Relaxed surfaces of NbPo2 (C2/m)

Miller indices refer to the conventional cell with roughly a = 15.5 Å, b = 11.2 Å, c = 9.8 Å, beta = 112.0°. A slab's termination, or an adsorbate's site, needn't be the most stable one. Unless it was free, the lattice is the bulk crystal's, which may come from another functional.

A (20-1) slab (18 Nb and 36 Po atoms), relaxed in r2SCAN+rVV10:
54
Lattice="11.1669 0 0 -5.5834 9.96 0 0 0 26.0932" pbc="T T F"
Po 1.795 1.099 7.371
Po 9.372 1.099 7.371
Po -1.915 7.843 7.426
Po 1.915 7.843 7.426
Po 5.583 7.82 7.396
Po 5.583 0.958 7.622
Po 0 4.475 8.03
Po 3.728 4.461 8.063
Po 7.438 4.461 8.063
Nb 0 7.162 9.419
Nb 0 0.009 9.495
Nb 3.339 0.009 9.501
Nb 7.828 0.009 9.501
Nb -3.779 7.166 9.483
Nb 3.779 7.166 9.483
Nb 1.82 2.787 9.58
Nb 5.583 2.791 9.628
Nb 9.347 2.787 9.58
Po -1.86 5.496 10.963
Po 1.86 5.496 10.963
Po 5.583 5.472 11.022
Po 0 9.051 11.351
Po 0 2.112 11.636
Po 3.678 2.091 11.614
Po 7.489 2.091 11.614
Po -3.79 8.906 11.626
Po 3.79 8.906 11.626
Po 0 4.545 14.457
Po 3.678 4.565 14.479
Po 7.489 4.565 14.479
Po -1.793 7.711 14.468
Po 1.793 7.711 14.468
Po 5.583 7.565 14.742
Po 1.86 1.161 15.13
Po 5.583 1.184 15.071
Po 9.306 1.161 15.13
Nb -1.82 3.87 16.513
Nb 1.82 3.87 16.513
Nb 5.583 3.865 16.465
Nb -3.339 6.647 16.592
Nb 0 6.647 16.598
Nb 3.339 6.647 16.592
Nb -1.805 9.451 16.61
Nb 1.805 9.451 16.61
Nb 5.583 9.454 16.674
Po 3.728 2.196 18.03
Po 7.438 2.196 18.03
Po 0 2.181 18.063
Po 5.583 5.699 18.471
Po -1.795 5.558 18.722
Po 1.795 5.558 18.722
Po -3.668 8.774 18.667
Po 0 8.797 18.698
Po 3.668 8.774 18.667

A (110) slab (18 Nb and 36 Po atoms), relaxed in r2SCAN+rVV10 with the first 18 atoms held:
54
Lattice="9.5933 0 0 -2.9141 9.2609 0 0 0 30.2474" pbc="T T F"
Po 4.033 6.344 13.318
Nb 6.812 7.249 13.35
Nb 1.952 0.614 13.357
Po 8.712 0.559 13.481
Po 1.312 3.516 13.559
Po 0.048 7.09 13.661
Po 4.931 0.811 13.938
Nb 4.126 3.394 13.932
Po 6.929 4.288 14.01
Po 6.249 7.018 16.237
Po 1.568 1.235 16.31
Nb -0.541 7.912 16.315
Po 3.537 4.216 16.587
Po 2.273 7.79 16.689
Po 7.381 1.486 16.767
Nb 4.548 1.431 16.891
Nb 6.366 4.057 16.898
Po -0.448 4.962 16.929
Po 7.114 1.806 7.04
Po -0.187 4.932 7.018
Po 2.048 7.983 6.964
Po 5.339 5.655 7.797
Po -2.139 8.832 7.833
Po 2.965 2.604 7.966
Nb 0.126 2.39 8.122
Nb 2.542 5.482 8.084
Nb 4.669 8.489 8.173
Nb 4.759 6.574 10.537
Po -0.797 2.844 10.639
Po 1.793 5.809 10.629
Po 2.983 0.106 10.74
Po 7.557 6.378 10.723
Po 3.742 9.21 10.652
Nb -2.86 9.2 10.775
Nb 2.061 2.721 10.904
Po 4.861 3.553 11.071
Po -1.276 7.753 19.177
Nb 1.524 8.585 19.344
Po 3.516 1.939 19.508
Nb 6.445 2.106 19.472
Po 5.621 4.928 19.525
Po -0.157 2.096 19.596
Po 1.792 5.497 19.619
Po 4.382 8.462 19.609
Nb -1.174 4.732 19.711
Nb 8.51 2.817 22.074
Nb 3.459 8.916 22.126
Nb 1.043 5.824 22.163
Po 0.62 8.702 22.281
Po 5.724 2.474 22.415
Po -1.754 5.651 22.451
Po 8.979 0.239 23.208
Po 3.772 6.374 23.229
Po 1.537 3.323 23.283

A (11-1) slab (18 Nb and 36 Po atoms), relaxed in r2SCAN+rVV10:
54
Lattice="9.5933 0 0 0.1799 11.4168 0 0 0 31.0194" pbc="T T F"
Po 7.408 0.054 7.571
Po 7.525 3.71 7.581
Po 6.731 7.585 8.458
Po 1.026 1.799 9.703
Po 1.037 9.55 9.669
Nb 7.867 1.859 9.85
Nb 7.814 5.214 9.805
Nb 7.921 9.903 9.758
Po 0.903 5.621 9.993
Po 7.047 7.618 11.505
Po 6.676 0.059 11.749
Nb 9.527 3.317 11.819
Po 6.615 3.659 11.753
Nb 0.038 0.023 11.892
Nb 0.338 7.97 11.982
Po 3.184 11.407 12.014
Po 3.166 7.734 12.067
Po 2.729 3.845 12.515
Po 9.307 5.686 13.723
Po 8.923 9.575 14.044
Nb 2.139 9.689 14.036
Nb 1.98 1.488 14.107
Po 8.773 1.829 14.111
Nb 2.519 6.231 14.377
Po 5.342 5.876 14.601
Po 5.117 9.43 14.611
Po 4.747 1.998 15.002
Po 1.932 3.855 16.017
Po 1.742 7.84 16.408
Po 1.517 11.394 16.419
Nb 4.34 11.039 16.642
Po 7.499 4.024 16.908
Nb 4.699 4.365 16.912
Nb 4.72 7.581 16.983
Po 7.529 7.695 16.976
Po 6.965 0.168 17.296
Po 3.95 2.009 18.505
Po 3.675 5.863 19.006
Nb 6.521 9.3 19.037
Po 3.693 9.536 18.953
Nb 6.641 5.83 19.128
Nb 6.745 2.537 19.2
Po 0.065 2.194 19.266
Po 9.597 5.794 19.271
Po 9.405 9.652 19.515
Po 5.776 0.232 21.026
Nb 8.459 0.639 21.215
Nb 8.405 3.994 21.17
Po 5.653 4.054 21.317
Nb 8.532 7.367 21.261
Po 5.822 7.72 21.35
Po 9.721 9.684 22.561
Po 8.747 2.143 23.439
Po 8.864 5.8 23.449

A (001) slab (18 Nb and 36 Po atoms), relaxed in r2SCAN+rVV10:
54
Lattice="9.5933 0 0 -3.094 9.0807 0 0 0 30.6685" pbc="T T F"
Po 0.278 2.115 7.175
Po 4.587 8.135 7.175
Po 2.498 5.078 7.257
Po 4.408 1.375 8.009
Po 6.619 4.465 8.009
Po -0.839 7.467 7.963
Nb 7.251 1.677 8.217
Nb -0.132 4.724 8.319
Nb 1.985 7.682 8.319
Po 7.842 1.253 10.783
Po 0.748 4.134 10.822
Po 2.828 7.039 10.822
Nb 4.847 0.598 10.886
Po 2.037 0.717 10.858
Po 4.519 3.632 10.861
Nb 7.496 4.3 10.886
Po 6.478 6.921 10.858
Nb -0.15 6.974 10.86
Nb 3.062 0.034 13.357
Nb 5.305 3.069 13.404
Nb 7.455 6.171 13.357
Po 5.892 0.302 13.635
Po 8.114 3.407 13.635
Po 0.665 6.39 13.665
Po -2.815 8.881 14.237
Po 2.503 2.789 14.261
Po 4.667 5.812 14.261
Po 3.145 0.035 16.408
Po 5.37 3.023 16.431
Po 7.481 6.092 16.408
Po -0.243 2.522 17.033
Po 1.89 5.514 17.004
Po 4.034 8.498 17.033
Nb 2.586 2.79 17.311
Nb 4.693 5.733 17.311
Nb -2.751 8.835 17.264
Po 3.611 2.107 19.81
Nb 0.802 2.225 19.782
Po -0.274 4.865 19.846
Nb 2.704 4.931 19.808
Po 5.67 4.983 19.81
Nb 4.652 7.604 19.782
Po 1.806 7.771 19.846
Po -1.965 8.272 19.807
Po 7.399 1.57 19.886
Nb 0.57 4.222 22.35
Nb 2.686 7.18 22.35
Nb 7.991 1.147 22.451
Po 1.24 1.448 22.659
Po 3.393 4.437 22.705
Po 5.529 7.44 22.659
Po 0.056 6.826 23.412
Po 5.37 0.708 23.493
Po 7.561 3.769 23.493

A (31-1) slab (27 Nb and 54 Po atoms), relaxed in r2SCAN+rVV10 with the first 35 atoms held:
81
Lattice="11.4182 0 0 0.346 14.7931 0 0 0 29.8559" pbc="T T F"
Po 2.187 7.15 12.043
Po 5.869 7.064 12.076
Nb 5.512 11.769 12.051
Po 9.72 7.449 12.567
Po 7.85 13.58 12.636
Po 11.702 13.965 13.126
Nb 0.641 9.26 13.152
Po 3.965 13.879 13.159
Nb 4.167 8.805 13.531
Po 3.969 4.316 13.555
Po 7.622 4.316 13.57
Nb 7.361 8.85 13.573
Po 9.693 10.709 14.136
Po 11.522 4.609 14.172
Po 2.265 10.997 14.442
Nb 2.484 6.393 14.776
Po 5.834 10.95 14.752
Nb 5.807 6.236 14.928
Po 5.779 1.522 15.104
Nb 9.129 6.079 15.08
Po 9.348 1.474 15.414
Po 1.92 1.763 15.72
Po 11.51 7.863 15.684
Nb 4.253 3.621 16.283
Nb 7.446 3.666 16.325
Po 3.991 8.155 16.286
Po 7.645 8.155 16.301
Nb 10.972 3.212 16.704
Po 11.675 13.3 16.73
Po 7.994 13.386 16.697
Po 4.109 13.685 17.22
Po 1.893 5.022 17.289
Nb 6.101 0.702 17.805
Po 9.426 5.322 17.812
Po 5.745 5.408 17.78
Po 7.722 1.001 7.39
Po 0.123 1.088 7.512
Po 3.859 1.007 7.617
Nb 5.956 2.561 8.922
Po 2.204 12.875 8.887
Po 9.93 12.864 8.873
Nb 9.631 2.52 9.014
Nb 2.029 2.648 9.05
Po 3.899 4.703 9.189
Po 7.688 4.719 9.159
Po 11.434 4.71 9.307
Po 6.086 13.091 9.461
Nb 8.128 0.12 10.165
Nb 0.351 14.672 10.307
Po 0.326 10.078 10.443
Nb 3.757 14.618 10.406
Po 3.928 10.023 10.716
Po 7.874 10.299 11.045
Po 5.765 1.615 11.412
Nb 10.214 12.188 11.627
Po 1.848 1.892 11.653
Po 9.685 1.922 11.682
Nb 2.003 12.245 11.654
Nb 9.61 0.226 18.202
Nb 1.399 0.284 18.229
Po 1.928 10.549 18.174
Po 9.765 10.58 18.203
Po 5.848 10.857 18.444
Po 3.739 2.172 18.811
Po 7.685 2.449 19.14
Po 11.287 2.393 19.413
Nb 8.202 12.647 19.45
Nb 11.608 12.592 19.549
Nb 3.485 12.352 19.691
Po 5.873 14.173 20.395
Po 11.597 7.761 20.549
Po 3.925 7.753 20.697
Po 7.714 7.768 20.667
Nb 9.584 9.824 20.806
Nb 1.982 9.952 20.842
Nb 5.657 9.911 20.934
Po 2.029 14.401 20.983
Po 9.756 14.39 20.969
Po 7.755 11.464 22.239
Po 11.49 11.384 22.344
Po 3.891 11.471 22.466

A (100) slab (18 Nb and 36 Po atoms), relaxed in r2SCAN+rVV10:
54
Lattice="9.7086 0 0 0 11.1669 0 0 0 30.6119" pbc="T T F"
Po 2.721 0 7.615
Po 2.725 3.691 7.627
Po 2.725 7.476 7.627
Po 8.994 1.786 9.399
Po 8.994 9.381 9.399
Nb 2.101 5.583 9.647
Nb 2.007 1.804 9.686
Po 9.127 5.583 9.703
Nb 2.007 9.362 9.686
Po 3.007 0 11.648
Po 2.947 3.692 11.617
Po 2.947 7.475 11.617
Nb 0.012 0 11.695
Po 6.735 0 11.728
Nb 9.685 3.291 11.732
Po 6.753 3.673 11.719
Po 6.753 7.494 11.719
Nb 9.685 7.876 11.732
Po 0.68 5.583 13.614
Nb 7.685 5.583 13.614
Nb 7.763 1.811 13.654
Nb 7.763 9.356 13.654
Po 0.808 1.771 13.946
Po 0.808 9.396 13.946
Po 4.906 1.86 14.711
Po 4.861 5.583 14.655
Po 4.906 9.307 14.711
Po 7.682 3.723 15.9
Po 7.682 7.444 15.9
Po 7.727 0 15.957
Po 2.072 3.812 16.666
Po 2.072 7.355 16.666
Po 2.199 0 16.998
Nb 4.903 0 16.998
Nb 4.825 3.772 16.958
Nb 4.825 7.395 16.958
Po 5.835 1.911 18.893
Nb 2.903 2.293 18.88
Nb 2.867 5.583 18.917
Po 5.853 5.583 18.884
Nb 2.903 8.874 18.88
Po 5.835 9.256 18.893
Po 9.641 1.892 18.995
Po 9.581 5.583 18.964
Po 9.641 9.275 18.995
Po 3.461 0 20.909
Nb 0.872 3.779 20.926
Nb 0.872 7.388 20.926
Nb 0.779 0 20.965
Po 3.594 3.798 21.213
Po 3.594 7.369 21.213
Po 0.154 1.893 22.985
Po 0.158 5.583 22.997
Po 0.154 9.274 22.985

A (10-1) slab (27 Nb and 54 Po atoms), relaxed in r2SCAN+rVV10:
81
Lattice="11.1669 0 0 0 15.0286 0 0 0 29.8762" pbc="T T F"
Po 0 14.082 7.459
Po 3.695 14.093 7.521
Po 7.472 14.093 7.521
Po 1.776 2.024 8.889
Po 9.39 2.024 8.889
Nb 5.583 12.454 8.927
Nb 1.817 12.527 9.016
Nb 9.349 12.527 9.016
Po 5.583 1.784 9.073
Po 0 10.335 9.239
Po 3.694 10.345 9.183
Po 7.473 10.345 9.183
Nb 0 0.081 10.289
Nb 3.299 0.111 10.308
Nb 7.868 0.111 10.308
Po 3.733 4.625 11.093
Po 7.434 4.625 11.093
Po 0 4.657 11.071
Po 5.583 13.403 11.422
Nb 1.817 2.432 11.649
Nb 9.35 2.432 11.649
Nb 5.583 2.401 11.724
Po 1.78 13.137 11.661
Po 9.387 13.137 11.661
Po 1.916 7.882 12.09
Po 5.583 7.88 12.06
Po 9.251 7.882 12.09
Po 3.673 0.86 13.141
Po 7.494 0.86 13.141
Po 0 0.884 13.162
Po 3.793 10.709 13.54
Po 7.374 10.709 13.54
Nb 3.778 6.348 13.616
Nb 7.389 6.348 13.616
Nb 0 6.387 13.568
Po 0 10.443 13.706
Po 1.858 4.187 14.12
Po 9.309 4.187 14.12
Po 5.583 4.126 14.179
Nb 2.242 8.79 14.938
Nb 5.583 8.79 14.938
Nb 8.924 8.79 14.938
Po 5.583 13.454 15.697
Po 1.858 13.393 15.756
Po 9.309 13.393 15.756
Po 0 7.137 16.17
Po 3.793 6.871 16.336
Po 7.374 6.871 16.336
Nb 0 11.193 16.309
Nb 3.778 11.232 16.26
Nb 7.389 11.232 16.26
Po 0 1.668 16.714
Po 3.673 1.692 16.735
Po 7.494 1.692 16.735
Po 1.916 9.698 17.786
Po 5.583 9.7 17.816
Po 9.251 9.698 17.786
Nb 1.817 0.119 18.228
Nb 9.35 0.119 18.228
Nb 5.583 0.15 18.153
Po 1.78 4.443 18.216
Po 9.387 4.443 18.216
Po 5.583 4.177 18.455
Po 0 12.923 18.805
Po 3.733 12.955 18.783
Po 7.434 12.955 18.783
Nb 3.299 2.441 19.569
Nb 7.868 2.441 19.569
Nb 0 2.47 19.587
Po 0 7.245 20.638
Po 3.694 7.235 20.693
Po 7.473 7.235 20.693
Po 5.583 0.768 20.803
Nb 1.817 5.053 20.86
Nb 5.583 5.126 20.949
Nb 9.349 5.053 20.86
Po 1.776 0.527 20.987
Po 9.39 0.527 20.987
Po 0 3.498 22.417
Po 3.695 3.487 22.355
Po 7.472 3.487 22.355
